Relaxed crystal structures

Sm2CuO4 (Cmce), relaxed in r2SCAN+U:
{"group": "Cmce", "cell": {"a": 12.034, "b": 5.541, "c": 5.539}, "sites": [["Sm", "8d", 0.3497, 0, 0], ["Cu", "4a", 0, 0, 0], ["O", "8f", 0, 0.2723, 0.2282], ["O", "8e", 0.25, 0.2441, 0.25]]}

CuCdO2 (I4/mcm), relaxed in r2SCAN+U:
{"group": "I4/mcm", "cell": {"a": 5.432, "c": 6.448}, "sites": [["Cd", "4b", 0, 0.5, 0.25], ["Cu", "4c", 0, 0, 0], ["O", "8h", 0.206, 0.706, 0]]}

Ca4Cu3TiO9 (Ima2), relaxed in r2SCAN+U:
{"group": "Ima2", "cell": {"a": 28.4, "b": 5.464, "c": 5.412}, "sites": [["Ca", "8c", 0.0553, 0.0016, 0], ["Ca", "8c", 0.1647, 0.0277, 0.0154], ["Cu", "4a", 0, 0, 0.5003], ["Cu", "8c", 0.1117, 0.5034, 0.0037], ["Ti", "4b", 0.25, 0.5628, 0.0316], ["O", "4b", 0.25, 0.6247, 0.3802], ["O", "8c", 0.0022, 0.7499, 0.2504], ["O", "8c", 0.1077, 0.2488, 0.2509], ["O", "8c", 0.1168, 0.7444, 0.2588], ["O", "8c", 0.1982, 0.4158, 0.934]]}
